Relaxed structures from a DFT study of SiMe3(OMe) adsorbed on bare Cu(111)

They can include metastable forms and reference structures, such as a clean host or a free molecule. Learned potentials proposed many of the starting structures, and made any amorphous part.

A slab (C4Cu64H12OSi), relaxed in r2SCAN+rVV10 with the first 32 atoms held:
82
Lattice="10.07 0 0 -5.035 8.7209 0 0 0 27" pbc="T T F"
Cu 0 1.454 5
Cu 2.518 1.454 5
Cu 5.035 1.454 5
Cu 7.553 1.454 5
Cu -1.259 3.634 5
Cu 1.259 3.634 5
Cu 3.776 3.634 5
Cu 6.294 3.634 5
Cu -2.518 5.814 5
Cu 0 5.814 5
Cu 2.518 5.814 5
Cu 5.035 5.814 5
Cu -3.776 7.994 5
Cu -1.259 7.994 5
Cu 1.259 7.994 5
Cu 3.776 7.994 5
Cu 1.259 0.727 7.056
Cu 3.776 0.727 7.056
Cu 6.294 0.727 7.056
Cu 8.811 0.727 7.056
Cu 0 2.907 7.056
Cu 2.518 2.907 7.056
Cu 5.035 2.907 7.056
Cu 7.553 2.907 7.056
Cu -1.259 5.087 7.056
Cu 1.259 5.087 7.056
Cu 3.776 5.087 7.056
Cu 6.294 5.087 7.056
Cu -2.518 7.267 7.056
Cu 0 7.267 7.056
Cu 2.518 7.267 7.056
Cu 5.035 7.267 7.056
Cu 2.479 0.02 9.092
Cu 4.996 0.022 9.094
Cu 7.517 0.019 9.09
Cu 10.035 0.021 9.09
Cu 1.221 2.202 9.09
Cu 3.737 2.203 9.094
Cu 6.256 2.202 9.094
Cu 8.777 2.2 9.087
Cu -0.036 4.397 9.122
Cu 2.483 4.381 9.091
Cu 4.997 4.383 9.095
Cu 7.513 4.383 9.091
Cu -1.283 6.555 9.124
Cu 1.209 6.554 9.124
Cu 3.738 6.561 9.093
Cu 6.255 6.564 9.09
Cu -0.044 1.477 11.12
Cu 2.47 1.482 11.126
Cu 4.986 1.488 11.122
Cu 7.506 1.482 11.116
Cu -1.316 3.647 11.097
Cu 1.226 3.65 11.114
Cu 3.732 3.66 11.131
Cu 6.24 3.66 11.126
Cu -2.583 5.842 11.109
Cu 2.485 5.834 11.117
Cu 4.988 5.841 11.13
Cu -3.826 8.021 11.125
Cu -1.312 8.034 11.119
Cu 1.215 8.032 11.109
Cu 3.737 8.021 11.117
Cu -0.046 5.846 11.261
H -0.798 3.73 13.346
H 1.572 8.403 13.377
O -0.135 5.654 13.632
H -1.421 8.594 13.617
H -2.042 4.853 13.947
C -0.985 4.574 14.022
H 2.468 7.068 14.115
C 1.658 7.783 14.28
C -1.393 8.085 14.589
Si 0.064 6.934 14.709
H -2.343 7.555 14.705
H -0.76 4.246 15.04
H 1.955 8.454 15.092
H 3.689 0.139 15.36
C 0.183 6.242 16.441
H 0.945 5.462 16.514
H -0.762 5.831 16.802
H 0.469 7.045 17.125

A slab (C4Cu64H12OSi), relaxed in r2SCAN+rVV10 with the first 32 atoms held:
82
Lattice="10.07 0 0 -5.035 8.7209 0 0 0 27" pbc="T T F"
Cu 0 1.454 5
Cu 2.518 1.454 5
Cu 5.035 1.454 5
Cu 7.553 1.454 5
Cu -1.259 3.634 5
Cu 1.259 3.634 5
Cu 3.776 3.634 5
Cu 6.294 3.634 5
Cu -2.518 5.814 5
Cu 0 5.814 5
Cu 2.518 5.814 5
Cu 5.035 5.814 5
Cu -3.776 7.994 5
Cu -1.259 7.994 5
Cu 1.259 7.994 5
Cu 3.776 7.994 5
Cu 1.259 0.727 7.056
Cu 3.776 0.727 7.056
Cu 6.294 0.727 7.056
Cu 8.811 0.727 7.056
Cu 0 2.907 7.056
Cu 2.518 2.907 7.056
Cu 5.035 2.907 7.056
Cu 7.553 2.907 7.056
Cu -1.259 5.087 7.056
Cu 1.259 5.087 7.056
Cu 3.776 5.087 7.056
Cu 6.294 5.087 7.056
Cu -2.518 7.267 7.056
Cu 0 7.267 7.056
Cu 2.518 7.267 7.056
Cu 5.035 7.267 7.056
Cu 2.493 0.014 9.123
Cu 4.986 0.015 9.124
Cu 7.515 0.021 9.093
Cu 10.032 0.024 9.091
Cu 1.22 2.201 9.091
Cu 3.738 2.204 9.094
Cu 6.258 2.2 9.091
Cu 8.775 2.201 9.091
Cu -0.038 4.383 9.089
Cu 2.479 4.384 9.093
Cu 4.998 4.384 9.094
Cu 7.518 4.381 9.088
Cu -1.295 6.578 9.122
Cu 1.225 6.563 9.091
Cu 3.738 6.564 9.095
Cu 6.255 6.563 9.091
Cu -0.05 1.481 11.124
Cu 2.463 1.494 11.115
Cu 4.992 1.494 11.111
Cu 7.513 1.481 11.119
Cu -1.303 3.658 11.119
Cu 1.211 3.664 11.124
Cu 3.727 3.67 11.12
Cu 6.248 3.665 11.117
Cu -2.574 5.83 11.1
Cu -0.032 5.832 11.111
Cu 2.474 5.842 11.131
Cu 4.983 5.842 11.128
Cu -3.84 8.022 11.112
Cu 1.226 8.018 11.121
Cu 3.73 8.023 11.131
Cu -1.304 8.03 11.261
H -1.865 5.886 13.338
H 5.084 2.032 13.378
H 2.071 1.904 13.602
O -1.36 7.854 13.645
C -2.082 6.689 14.052
H -3.163 6.87 14.052
H 6.113 0.824 14.16
C 5.224 1.445 14.296
C 2.157 1.421 14.584
Si 3.728 0.432 14.719
H 1.269 0.797 14.717
H -1.761 6.357 15.042
H 5.429 2.163 15.096
H 2.127 2.213 15.338
H -0.286 7.801 16.544
C -1.132 8.487 16.456
H -2.028 7.971 16.805
H 4.084 0.599 17.139

A slab (C4Cu64H12OSi), relaxed in r2SCAN+rVV10 with the first 32 atoms held:
82
Lattice="10.07 0 0 -5.035 8.7209 0 0 0 27" pbc="T T F"
Cu 0 1.454 5
Cu 2.518 1.454 5
Cu 5.035 1.454 5
Cu 7.553 1.454 5
Cu -1.259 3.634 5
Cu 1.259 3.634 5
Cu 3.776 3.634 5
Cu 6.294 3.634 5
Cu -2.518 5.814 5
Cu 0 5.814 5
Cu 2.518 5.814 5
Cu 5.035 5.814 5
Cu -3.776 7.994 5
Cu -1.259 7.994 5
Cu 1.259 7.994 5
Cu 3.776 7.994 5
Cu 1.259 0.727 7.056
Cu 3.776 0.727 7.056
Cu 6.294 0.727 7.056
Cu 8.811 0.727 7.056
Cu 0 2.907 7.056
Cu 2.518 2.907 7.056
Cu 5.035 2.907 7.056
Cu 7.553 2.907 7.056
Cu -1.259 5.087 7.056
Cu 1.259 5.087 7.056
Cu 3.776 5.087 7.056
Cu 6.294 5.087 7.056
Cu -2.518 7.267 7.056
Cu 0 7.267 7.056
Cu 2.518 7.267 7.056
Cu 5.035 7.267 7.056
Cu 2.48 0.021 9.091
Cu 4.997 0.025 9.092
Cu 7.517 0.022 9.091
Cu 10.033 0.024 9.09
Cu 1.219 2.201 9.09
Cu 3.738 2.2 9.095
Cu 6.257 2.2 9.095
Cu 8.775 2.202 9.095
Cu -0.038 4.398 9.124
Cu 2.48 4.38 9.09
Cu 4.998 4.382 9.093
Cu 7.515 4.381 9.095
Cu -1.283 6.556 9.123
Cu 1.208 6.557 9.12
Cu 3.738 6.566 9.086
Cu 6.258 6.564 9.088
Cu -0.047 1.479 11.129
Cu 2.468 1.483 11.125
Cu 4.988 1.485 11.129
Cu 7.506 1.482 11.132
Cu 1.218 3.647 11.113
Cu -1.31 3.65 11.12
Cu 3.732 3.657 11.123
Cu 6.241 3.656 11.121
Cu -2.578 5.841 11.111
Cu 2.488 5.838 11.098
Cu 4.986 5.843 11.115
Cu -3.828 8.026 11.117
Cu -1.31 8.037 11.116
Cu 1.216 8.039 11.108
Cu 3.731 8.025 11.12
Cu -0.053 5.844 11.261
H 2.135 5.378 13.352
H -3.071 5.869 13.376
O 0.154 5.84 13.64
H -1.632 8.509 13.623
H 1.847 7.032 13.939
C 1.522 5.99 14.025
H -2.446 4.406 14.151
C -2.605 5.478 14.291
C -1.217 8.212 14.594
H 4.776 0.006 14.709
Si -1.032 6.365 14.717
H 1.683 5.634 15.045
H 6.732 5.613 15.094
H -1.894 8.59 15.366
C -0.513 5.895 16.45
H -0.259 4.835 16.523
H 0.337 6.475 16.814
H -1.347 6.081 17.132

A slab (C4Cu64H12OSi), relaxed in rev-vdW-DF2 with the first 32 atoms held:
82
Lattice="10.204 0 0 -5.102 8.8369 0 0 0 27.3591" pbc="T T F"
Cu 0 1.473 5.066
Cu 2.551 1.473 5.066
Cu 5.102 1.473 5.066
Cu 7.653 1.473 5.066
Cu -1.276 3.682 5.066
Cu 1.276 3.682 5.066
Cu 3.826 3.682 5.066
Cu 6.378 3.682 5.066
Cu -2.551 5.891 5.066
Cu 0 5.891 5.066
Cu 2.551 5.891 5.066
Cu 5.102 5.891 5.066
Cu -3.826 8.1 5.066
Cu -1.276 8.1 5.066
Cu 1.276 8.1 5.066
Cu 3.826 8.1 5.066
Cu 1.276 0.737 7.15
Cu 3.826 0.737 7.15
Cu 6.378 0.737 7.15
Cu 8.928 0.737 7.15
Cu 0 2.946 7.15
Cu 2.551 2.946 7.15
Cu 5.102 2.946 7.15
Cu 7.653 2.946 7.15
Cu -1.276 5.155 7.15
Cu 1.276 5.155 7.15
Cu 3.826 5.155 7.15
Cu 6.378 5.155 7.15
Cu -2.551 7.364 7.15
Cu 0 7.364 7.15
Cu 2.552 7.364 7.15
Cu 5.102 7.364 7.15
Cu 2.516 0.019 9.211
Cu 5.067 0.021 9.212
Cu 7.621 0.018 9.21
Cu 10.173 0.018 9.211
Cu 1.242 2.229 9.211
Cu 3.792 2.23 9.214
Cu 6.344 2.229 9.214
Cu 8.898 2.227 9.207
Cu -0.032 4.449 9.233
Cu 2.52 4.437 9.212
Cu 5.068 4.439 9.215
Cu 7.617 4.439 9.211
Cu -1.299 6.641 9.235
Cu 1.234 6.641 9.234
Cu 3.793 6.646 9.213
Cu 6.343 6.648 9.211
Cu -1.322 3.695 11.248
Cu -0.038 1.493 11.271
Cu 2.511 1.496 11.277
Cu 5.06 1.501 11.272
Cu 7.614 1.498 11.267
Cu 1.246 3.698 11.264
Cu 3.789 3.704 11.28
Cu 6.334 3.706 11.277
Cu -2.602 5.914 11.265
Cu 2.521 5.91 11.269
Cu 5.063 5.915 11.28
Cu -3.867 8.124 11.276
Cu -1.321 8.132 11.267
Cu 1.237 8.133 11.255
Cu 3.792 8.123 11.268
Cu -0.038 5.919 11.37
H -0.697 3.766 13.593
H 1.421 8.478 13.595
H -1.624 8.458 13.947
O -0.064 5.688 13.982
C -0.863 4.559 14.343
H -1.939 4.807 14.35
H 2.453 7.323 14.475
C 1.563 7.965 14.564
C -1.504 8.024 14.955
Si 0.052 6.988 15.057
H -2.407 7.431 15.17
H -0.572 4.161 15.329
H 1.773 8.747 15.311
H 3.631 0.022 15.673
C 0.272 6.321 16.799
H 1.114 5.615 16.856
H -0.628 5.813 17.176
H 0.489 7.154 17.484

A slab (C4Cu64H12OSi), relaxed in vdW-DF2 with the first 32 atoms held:
82
Lattice="10.6168 0 0 -5.3084 9.1944 0 0 0 28.4661" pbc="T T F"
Cu 0 1.533 5.271
Cu 2.655 1.533 5.271
Cu 5.308 1.533 5.271
Cu 7.963 1.533 5.271
Cu -1.327 3.831 5.271
Cu 1.327 3.831 5.271
Cu 3.981 3.831 5.271
Cu 6.636 3.831 5.271
Cu -2.655 6.13 5.271
Cu 0 6.13 5.271
Cu 2.655 6.13 5.271
Cu 5.308 6.13 5.271
Cu -3.981 8.428 5.271
Cu -1.327 8.428 5.271
Cu 1.327 8.428 5.271
Cu 3.981 8.428 5.271
Cu 1.327 0.766 7.439
Cu 3.981 0.766 7.439
Cu 6.636 0.766 7.439
Cu 9.289 0.766 7.439
Cu 0 3.065 7.439
Cu 2.655 3.065 7.439
Cu 5.308 3.065 7.439
Cu 7.963 3.065 7.439
Cu -1.327 5.363 7.439
Cu 1.327 5.363 7.439
Cu 3.981 5.363 7.439
Cu 6.636 5.363 7.439
Cu -2.655 7.662 7.439
Cu 0 7.662 7.439
Cu 2.655 7.662 7.439
Cu 5.308 7.662 7.439
Cu 2.629 0.015 9.585
Cu 5.284 0.016 9.583
Cu 7.942 0.014 9.583
Cu 10.595 0.015 9.586
Cu 1.304 2.314 9.586
Cu 3.957 2.314 9.587
Cu 6.612 2.314 9.586
Cu 9.269 2.312 9.582
Cu -0.021 4.618 9.597
Cu 2.632 4.611 9.587
Cu 5.284 4.612 9.588
Cu 7.938 4.612 9.584
Cu -1.346 6.907 9.596
Cu 1.3 6.906 9.597
Cu 3.958 6.91 9.587
Cu 6.611 6.912 9.585
Cu -0.022 1.546 11.742
Cu 2.63 1.549 11.742
Cu 7.941 1.55 11.737
Cu 5.285 1.551 11.739
Cu -1.353 3.84 11.722
Cu 1.308 3.844 11.741
Cu 3.959 3.846 11.747
Cu 6.61 3.846 11.742
Cu -2.685 6.146 11.73
Cu 2.637 6.142 11.738
Cu 5.286 6.145 11.747
Cu -4.005 8.443 11.743
Cu -1.354 8.45 11.731
Cu 1.306 8.45 11.722
Cu 3.962 8.443 11.737
Cu -0.023 6.149 11.786
H 1.554 8.522 14.352
H -1.01 4.162 14.479
H -1.529 8.883 14.573
O -0.196 6.005 14.917
H -2.202 5.365 15.016
C -1.187 4.983 15.176
C 1.588 8.173 15.39
H 2.422 7.471 15.475
C -1.493 8.544 15.613
H -2.451 8.065 15.837
Si -0.037 7.372 15.895
H 1.807 9.041 16.02
H 3.896 0.237 16.248
H -1.102 4.6 16.198
C 0.018 6.855 17.715
H 0.812 6.125 17.897
H -0.925 6.416 18.049
H 0.215 7.725 18.348

The free adsorbate (C4H12OSi), relaxed in rev-vdW-DF2:
18
C4H12OSi
Si -0.343 -0.129 0.053
C -2.029 -0.829 -0.336
H -2.621 -0.964 0.581
H -1.943 -1.808 -0.831
H -2.588 -0.16 -1.006
C 0.629 -1.283 1.171
H 1.631 -0.888 1.395
H 0.11 -1.422 2.132
H 0.751 -2.273 0.708
C -0.482 1.556 0.869
H -1.027 1.483 1.823
H -1.025 2.266 0.226
H 0.506 1.988 1.09
C 1.734 0.512 -1.571
O 0.415 0.011 -1.425
H 1.821 1.551 -1.206
H 1.99 0.5 -2.64
H 2.47 -0.111 -1.032

The free adsorbate (C4H12OSi), relaxed in vdW-DF2:
18
C4H12OSi
Si -0.347 -0.13 0.056
C -2.044 -0.836 -0.339
H -2.634 -0.97 0.572
H -1.96 -1.808 -0.83
H -2.601 -0.172 -1.005
C 0.63 -1.292 1.184
H 1.624 -0.897 1.409
H 0.113 -1.433 2.139
H 0.757 -2.276 0.725
C -0.49 1.567 0.881
H -1.033 1.495 1.828
H -1.025 2.274 0.242
H 0.493 1.993 1.102
C 1.762 0.52 -1.591
O 0.422 0.014 -1.429
H 1.845 1.55 -1.228
H 1.997 0.503 -2.655
H 2.49 -0.102 -1.06
